Relaxed surfaces of Ca6Bi3O2 (I4/mmm)

Miller indices refer to the conventional cell with roughly a = 4.8 Å, c = 26.0 Å. A slab's termination, or an adsorbate's site, needn't be the most stable one. Unless it was free, the lattice is the bulk crystal's, which may come from another functional.

A (001) slab (3 Bi, 6 Ca and 2 O atoms), relaxed in RPBE:
11
Lattice="4.8278 0 0 0 4.8278 0 0 0 24.9949" pbc="T T F"
Ca 0 0 7.575
Bi 2.414 2.414 7.691
O 0 0 9.808
Ca 2.414 0 10.229
Ca 0 2.414 10.229
Bi 2.414 2.414 12.497
Ca 2.414 0 14.766
Ca 0 2.414 14.766
O 0 0 15.187
Bi 2.414 2.414 17.304
Ca 0 0 17.42

A (001) slab with N added as an adsorbate (6 Bi, 12 Ca, 1 N and 4 O atoms), relaxed in RPBE with the first 12 atoms held:
23
Lattice="4.8278 4.8278 0 -4.8278 4.8278 0 0 0 24.9949" pbc="T T F"
Ca 0 0 6.325
Ca 0 4.828 6.325
Bi -2.414 2.414 6.441
Bi 2.414 2.414 6.441
O 0 0 8.558
O 0 4.828 8.558
Ca 0 2.414 8.979
Ca -2.414 4.828 8.979
Ca 2.414 4.828 8.979
Ca 0 7.242 8.979
Bi -2.414 2.414 11.247
Bi 2.414 2.414 11.247
Ca 0 2.414 13.395
Ca -2.414 4.828 13.43
Ca 2.414 4.828 13.43
Ca 0 7.242 13.585
O 0 0.08 13.889
O 0 4.748 13.889
N 0 7.242 15.953
Bi -2.396 2.414 16.143
Bi 2.396 2.414 16.143
Ca 0 4.933 16.142
Ca 0 9.55 16.142

A (001) slab with N added as an adsorbate (6 Bi, 12 Ca, 1 N and 4 O atoms), relaxed in RPBE with the first 12 atoms held:
23
Lattice="4.8278 4.8278 0 -4.8278 4.8278 0 0 0 24.9949" pbc="T T F"
Ca 0 0 6.325
Ca 0 4.828 6.325
Bi -2.414 2.414 6.441
Bi 2.414 2.414 6.441
O 0 0 8.558
O 0 4.828 8.558
Ca 0 2.414 8.979
Ca -2.414 4.828 8.979
Ca 2.414 4.828 8.979
Ca 0 7.242 8.979
Bi -2.414 2.414 11.247
Bi 2.414 2.414 11.247
Ca 0.008 2.414 13.365
Ca 2.433 4.761 13.502
Ca -2.394 4.894 13.502
Ca 0.075 7.242 13.514
O 4.753 4.785 13.903
O -0.074 4.871 13.903
N 1.513 2.414 15.224
Ca 0.263 0.436 16.051
Ca 0.263 4.392 16.051
Bi 2.284 7.242 16.096
Bi -1.701 7.242 16.744
